Relaxed structures: Fm-3m TiN(100) on Pm-3m ZrRu(100)

9 cells of TiN(100) on 8 of ZrRu(100), with [01-1] along [011]; the film is strained by +2.5% and +2.5% in the plane and −0.8% along its normal. The learned potential PET-MAD placed the film on the substrate, for up to three pairs of terminations. DFT then relaxed up to 6 Å on each side of the interface, with the rest of the substrate held and the rest of the film rigid, and the same atoms of each slab alone.

The interface (54 N, 32 Ru, 54 Ti and 32 Zr atoms), relaxed in r2SCAN+rVV10:
172
Lattice="6.5082 6.5082 0 -6.5082 6.5082 0 0 0 38.4" pbc="T T F"
Zr 0 0.003 7.322
Zr -3.254 3.257 7.322
Zr 0 3.257 7.322
Zr 3.254 3.257 7.322
Zr -3.254 6.511 7.322
Zr 0 6.511 7.322
Zr 3.254 6.511 7.322
Zr 0 9.765 7.322
Ru 1.626 1.625 8.875
Ru -1.628 4.879 8.875
Ru 1.626 4.879 8.875
Ru 4.88 4.879 8.875
Ru -1.628 8.133 8.875
Ru 1.626 8.133 8.875
Ru 4.88 8.133 8.875
Ru 1.626 11.388 8.875
Zr -3.25 3.257 10.568
Zr 0.004 3.257 10.568
Zr -6.504 6.511 10.568
Zr -3.25 6.511 10.568
Zr 0.004 6.511 10.568
Zr 3.259 6.511 10.568
Zr -3.25 9.765 10.568
Zr 0.004 9.765 10.568
Ru -1.627 1.627 12.189
Ru 1.627 1.627 12.189
Ru -4.881 4.881 12.189
Ru -1.627 4.881 12.189
Ru 1.627 4.881 12.189
Ru 4.881 4.881 12.189
Ru -1.627 8.135 12.189
Ru 1.627 8.135 12.189
Zr 0 3.268 13.81
Zr 3.252 3.268 13.809
Zr -3.244 6.508 13.771
Zr 6.497 6.508 13.77
Zr 0 9.748 13.81
Zr 3.252 9.748 13.809
Zr 0.013 6.508 13.911
Zr 3.239 6.508 13.909
Ru 1.627 1.652 15.338
Ru 1.626 11.365 15.338
Ru -1.614 4.882 15.412
Ru 4.867 4.883 15.411
Ru -1.614 8.135 15.412
Ru 4.867 8.134 15.411
Ru 1.626 4.918 15.475
Ru 1.626 8.1 15.476
Zr -3.211 6.509 16.939
Zr 6.467 6.509 16.936
Zr 0.017 3.289 17.057
Zr 3.235 3.29 17.054
Zr 0.017 9.729 17.057
Zr 3.235 9.728 17.054
Zr -0.021 6.509 17.465
Zr 3.269 6.509 17.452
Ru -4.882 5.122 18.369
Ru -4.882 7.895 18.369
Ru -1.319 1.731 18.533
Ru -1.939 4.77 18.533
Ru -1.94 8.248 18.533
Ru -1.319 11.287 18.533
Ru 1.628 4.654 18.558
Ru 1.628 8.364 18.558
N -4.881 6.509 20.394
Ti -2.789 6.509 20.512
Ti 6.044 6.509 20.51
N -0.583 2.162 20.555
Ti 1.626 2.263 20.623
N -2.671 4.347 20.556
Ti -0.5 4.361 20.631
N 1.628 4.357 20.618
Ti 3.756 4.357 20.63
N -2.671 8.671 20.556
Ti -0.5 8.656 20.631
N 1.628 8.661 20.618
Ti 3.756 8.66 20.63
Ti 1.626 10.755 20.623
N -0.582 10.856 20.556
N -0.471 6.509 20.692
Ti 1.629 6.509 20.674
N 3.724 6.509 20.694
N -0.541 4.333 22.65
N 3.795 4.332 22.65
Ti -4.881 6.509 22.65
N -2.737 6.509 22.606
N 5.991 6.509 22.606
N -0.541 8.684 22.65
N 3.795 8.685 22.65
N 1.627 10.841 22.65
Ti -0.575 2.134 22.668
N 1.627 2.177 22.65
Ti -2.681 4.376 22.668
Ti 1.628 4.361 22.727
Ti -0.61 6.508 22.689
N 1.627 6.509 22.694
Ti 3.865 6.508 22.688
Ti -2.68 8.643 22.668
Ti 1.628 8.658 22.727
Ti -0.575 10.884 22.668
Ti 1.627 2.166 24.74
Ti -0.533 4.334 24.749
Ti 3.788 4.334 24.749
N -4.881 6.509 24.745
Ti -2.727 6.509 24.747
Ti 5.982 6.509 24.748
Ti -0.533 8.684 24.749
Ti 3.788 8.684 24.749
Ti 1.627 10.852 24.74
N -0.543 2.167 24.755
N -2.711 4.344 24.755
N 1.627 4.335 24.777
N -0.544 6.509 24.777
Ti 1.627 6.509 24.762
N 3.799 6.509 24.777
N -2.71 8.675 24.755
N 1.627 8.683 24.777
N -0.543 10.852 24.755
Ti -0.543 2.171 26.847
N 1.629 2.17 26.823
Ti -2.713 4.34 26.847
N -0.54 4.339 26.823
Ti 1.626 4.34 26.847
N 3.798 4.339 26.823
Ti -4.882 6.509 26.847
N -2.71 6.509 26.823
Ti -0.543 6.509 26.847
N 1.629 6.509 26.823
Ti 3.795 6.509 26.847
N 5.968 6.509 26.823
Ti -2.713 8.679 26.847
N -0.54 8.678 26.823
Ti 1.626 8.679 26.847
N 3.798 8.678 26.823
Ti -0.543 10.848 26.847
N 1.629 10.847 26.823
N -0.541 2.168 28.933
Ti 1.628 2.169 28.913
N -2.71 4.338 28.933
Ti -0.542 4.338 28.913
N 1.629 4.338 28.933
Ti 3.797 4.338 28.913
N -4.879 6.507 28.933
Ti -2.711 6.507 28.913
N -0.541 6.507 28.933
Ti 1.628 6.507 28.913
N 3.798 6.507 28.933
Ti 5.966 6.507 28.913
N -2.71 8.677 28.933
Ti -0.542 8.677 28.913
N 1.629 8.677 28.933
Ti 3.797 8.677 28.913
N -0.541 10.846 28.933
Ti 1.628 10.846 28.913
Ti -0.54 2.167 30.89
Ti -2.709 4.337 30.89
Ti 1.63 4.337 30.89
Ti -4.879 6.506 30.89
Ti -0.54 6.506 30.89
Ti 3.799 6.506 30.89
Ti -2.709 8.676 30.89
Ti 1.63 8.676 30.89
Ti -0.54 10.845 30.89
N 1.63 2.17 31.048
N -0.539 4.34 31.048
N 3.8 4.34 31.048
N -2.708 6.509 31.048
N 1.63 6.509 31.048
N 5.969 6.509 31.048
N -0.539 8.678 31.048
N 3.8 8.678 31.048
N 1.63 10.848 31.048

The strained slab of Fm-3m TiN(100) alone (54 N and 54 Ti atoms), relaxed in r2SCAN+rVV10:
108
Lattice="6.5082 6.5082 0 -6.5082 6.5082 0 0 0 24" pbc="T T F"
N -0.542 2.172 6.767
N -2.711 4.342 6.767
N 1.628 4.342 6.767
N -4.88 6.511 6.767
N -0.542 6.511 6.767
N 3.797 6.511 6.767
N -2.711 8.681 6.767
N 1.628 8.681 6.767
N -0.542 10.85 6.767
Ti 1.628 2.172 6.919
Ti -0.541 4.342 6.919
Ti 3.797 4.342 6.919
Ti -2.711 6.511 6.919
Ti 1.628 6.511 6.919
Ti 5.966 6.511 6.919
Ti -0.542 8.68 6.919
Ti 3.797 8.68 6.919
Ti 1.628 10.85 6.919
Ti -0.541 2.172 8.922
N 1.628 2.172 8.864
Ti -2.711 4.342 8.922
N -0.542 4.342 8.864
Ti 1.628 4.342 8.922
N 3.797 4.342 8.864
Ti -4.88 6.511 8.922
N -2.711 6.511 8.864
Ti -0.542 6.511 8.922
N 1.628 6.511 8.864
Ti 3.797 6.512 8.922
N 5.967 6.511 8.864
Ti -2.711 8.68 8.922
N -0.542 8.681 8.864
Ti 1.628 8.681 8.922
N 3.797 8.681 8.864
Ti -0.541 10.85 8.922
N 1.628 10.85 8.864
N -0.541 2.173 10.99
Ti 1.628 2.173 10.957
N -2.711 4.342 10.99
Ti -0.541 4.342 10.957
N 1.628 4.342 10.99
Ti 3.797 4.342 10.958
N -4.88 6.512 10.99
Ti -2.711 6.512 10.958
N -0.541 6.512 10.99
Ti 1.628 6.511 10.957
N 3.797 6.511 10.99
Ti 5.967 6.512 10.957
N -2.711 8.681 10.99
Ti -0.541 8.681 10.957
N 1.628 8.681 10.99
Ti 3.798 8.681 10.958
N -0.541 10.85 10.99
Ti 1.628 10.85 10.958
N 1.63 2.172 13.036
N -0.54 4.341 13.036
N 3.799 4.341 13.036
N -2.709 6.511 13.036
N 1.63 6.511 13.036
N 5.969 6.511 13.036
N -0.54 8.68 13.036
N 3.799 8.68 13.036
N 1.63 10.85 13.036
Ti -0.543 2.173 13.06
Ti -2.712 4.342 13.06
Ti 1.627 4.342 13.06
Ti -4.881 6.512 13.06
Ti -0.543 6.512 13.06
Ti 3.796 6.512 13.06
Ti -2.712 8.681 13.06
Ti 1.627 8.681 13.06
Ti -0.543 10.851 13.06
N -0.54 2.171 15.146
Ti 1.628 2.171 15.126
N -2.709 4.34 15.146
Ti -0.541 4.34 15.126
N 1.629 4.34 15.146
Ti 3.798 4.34 15.126
N -4.879 6.509 15.146
Ti -2.711 6.51 15.126
N -0.54 6.509 15.146
Ti 1.628 6.51 15.126
N 3.799 6.509 15.146
Ti 5.967 6.51 15.126
N -2.709 8.679 15.146
Ti -0.541 8.679 15.126
N 1.629 8.679 15.146
Ti 3.798 8.679 15.126
N -0.54 10.848 15.146
Ti 1.628 10.848 15.126
Ti -0.539 2.17 17.103
Ti -2.708 4.339 17.103
Ti 1.63 4.339 17.103
Ti -4.878 6.509 17.103
Ti -0.539 6.509 17.103
Ti 3.8 6.509 17.103
Ti -2.708 8.678 17.103
Ti 1.63 8.678 17.103
Ti -0.539 10.847 17.103
N 1.631 2.173 17.261
N -0.538 4.342 17.261
N 3.801 4.342 17.261
N -2.708 6.511 17.261
N 1.631 6.511 17.261
N 5.97 6.511 17.261
N -0.538 8.681 17.261
N 3.801 8.681 17.261
N 1.631 10.85 17.261

The interface (54 N, 32 Ru, 54 Ti and 32 Zr atoms), relaxed in r2SCAN+rVV10:
172
Lattice="6.5082 6.5082 0 -6.5082 6.5082 0 0 0 38.4" pbc="T T F"
Ru -1.629 4.875 7.211
Ru 1.625 4.875 7.211
Ru -4.883 8.129 7.211
Ru -1.629 8.129 7.211
Ru 1.625 8.129 7.211
Ru 4.879 8.129 7.211
Ru -1.629 11.383 7.211
Ru 1.625 11.383 7.211
Zr -0.001 3.247 8.463
Zr -3.255 6.502 8.463
Zr -0.001 6.502 8.463
Zr 3.253 6.502 8.463
Zr -3.255 9.756 8.463
Zr -0.001 9.756 8.463
Zr 3.253 9.756 8.463
Zr -0.001 13.01 8.463
Ru -1.628 4.879 10.197
Ru 1.626 4.878 10.197
Ru -4.882 8.133 10.197
Ru -1.628 8.133 10.197
Ru 1.626 8.133 10.197
Ru 4.88 8.133 10.197
Ru -1.628 11.387 10.197
Ru 1.626 11.387 10.197
Zr 0 0 11.755
Zr -3.254 3.254 11.755
Zr 0 3.254 11.755
Zr 3.254 3.254 11.755
Zr -3.254 6.508 11.755
Zr 0 6.508 11.755
Zr 3.254 6.508 11.755
Zr 0 9.762 11.755
Ru -1.63 1.631 13.432
Ru 1.602 1.631 13.391
Ru -4.885 4.886 13.402
Ru -1.63 4.863 13.39
Ru 1.623 4.886 13.402
Ru 4.877 4.907 13.391
Ru -1.631 8.14 13.374
Ru 1.646 8.14 13.39
Zr 3.254 3.255 14.992
Zr -3.254 6.525 14.99
Zr -0.015 6.525 14.988
Zr -0.015 9.764 14.99
Zr -0.002 0.005 15.116
Zr -3.266 3.267 15.117
Zr -0.004 3.268 15.117
Zr 3.243 6.513 15.116
Ru -1.636 5.088 16.478
Ru -4.704 8.146 16.481
Ru 1.423 8.142 16.478
Ru -1.632 11.215 16.481
Ru -1.636 1.639 16.602
Ru -4.886 4.887 16.595
Ru 1.617 4.893 16.594
Ru -1.639 8.15 16.681
Zr 3.095 3.412 18.306
Zr -3.417 6.393 18.306
Zr 0.128 6.393 18.305
Zr 0.111 9.936 18.306
Zr 0.436 1.655 18.593
Zr -1.647 3.754 18.599
Zr 4.829 6.079 18.592
Zr 2.76 8.195 18.598
N 2.706 3.808 20.62
N -3.802 6.032 20.62
N 0.484 6.034 20.621
N 0.481 10.32 20.62
N 0.529 1.665 20.749
N 4.844 5.987 20.748
Ti -1.659 1.666 20.834
Ti -3.884 3.897 20.774
N -1.657 3.856 20.75
Ti 0.568 3.888 20.773
Ti -5.95 5.951 20.773
Ti -1.658 6.04 20.846
Ti 2.622 5.955 20.773
Ti -3.8 8.173 20.847
N -1.661 8.177 20.757
Ti 0.477 8.176 20.846
N 2.66 8.18 20.75
Ti -1.66 10.317 20.847
N -1.662 1.669 22.832
Ti 0.496 1.668 22.802
N -3.83 3.838 22.802
Ti -1.66 3.826 22.801
N 0.507 3.837 22.801
Ti 2.666 3.849 22.809
N -6.001 6.009 22.801
Ti -3.841 5.996 22.809
N -1.661 6.009 22.826
Ti 0.52 5.997 22.81
N 2.679 6.009 22.801
Ti 4.847 6.02 22.803
N -3.83 8.177 22.826
N 0.507 8.178 22.826
Ti 2.689 8.178 22.801
N -1.662 10.346 22.826
Ti 0.519 10.359 22.809
Ti -1.662 8.179 22.855
Ti -1.661 1.67 24.902
N 0.507 1.67 24.911
Ti -3.837 3.847 24.884
N -1.661 3.839 24.911
Ti 0.516 3.845 24.884
N 2.676 3.841 24.904
Ti -5.995 6 24.884
N -3.832 6.008 24.904
Ti -1.661 6.014 24.895
N 0.508 6.008 24.904
Ti 2.669 6.002 24.884
N 4.846 6.01 24.912
Ti -3.825 8.178 24.895
N -1.661 8.178 24.925
Ti 0.503 8.178 24.895
N 2.678 8.178 24.911
Ti -1.663 10.342 24.895
N 0.509 10.348 24.904
N -1.66 1.669 26.968
Ti 0.506 1.67 26.992
N -3.829 3.839 26.968
Ti -1.663 3.84 26.992
N 0.509 3.839 26.968
Ti 2.676 3.84 26.992
N -5.999 6.008 26.968
Ti -3.832 6.009 26.992
N -1.66 6.008 26.968
Ti 0.506 6.009 26.992
N 2.679 6.008 26.968
Ti 4.845 6.009 26.992
N -3.829 8.178 26.968
Ti -1.663 8.178 26.992
N 0.509 8.178 26.968
Ti 2.676 8.178 26.992
N -1.66 10.347 26.968
Ti 0.506 10.348 26.992
Ti -1.662 1.668 29.058
N 0.509 1.668 29.078
Ti -3.831 3.838 29.058
N -1.66 3.837 29.078
Ti 0.508 3.838 29.058
N 2.678 3.837 29.078
Ti -6 6.007 29.058
N -3.83 6.007 29.078
Ti -1.662 6.007 29.058
N 0.509 6.007 29.078
Ti 2.677 6.007 29.058
N 4.848 6.007 29.078
Ti -3.831 8.176 29.058
N -1.66 8.176 29.078
Ti 0.508 8.176 29.058
N 2.678 8.176 29.078
Ti -1.662 10.346 29.058
N 0.509 10.345 29.078
Ti 0.51 1.667 31.035
Ti -1.659 3.837 31.035
Ti 2.679 3.836 31.035
Ti -3.829 6.006 31.035
Ti 0.51 6.006 31.035
Ti 4.849 6.006 31.035
Ti -1.659 8.175 31.035
Ti 2.679 8.175 31.035
Ti 0.51 10.345 31.035
N -1.659 1.67 31.193
N -3.828 3.839 31.193
N 0.511 3.839 31.193
N -5.997 6.009 31.193
N -1.659 6.009 31.193
N 2.68 6.009 31.193
N -3.828 8.178 31.193
N 0.511 8.178 31.193
N -1.659 10.347 31.193
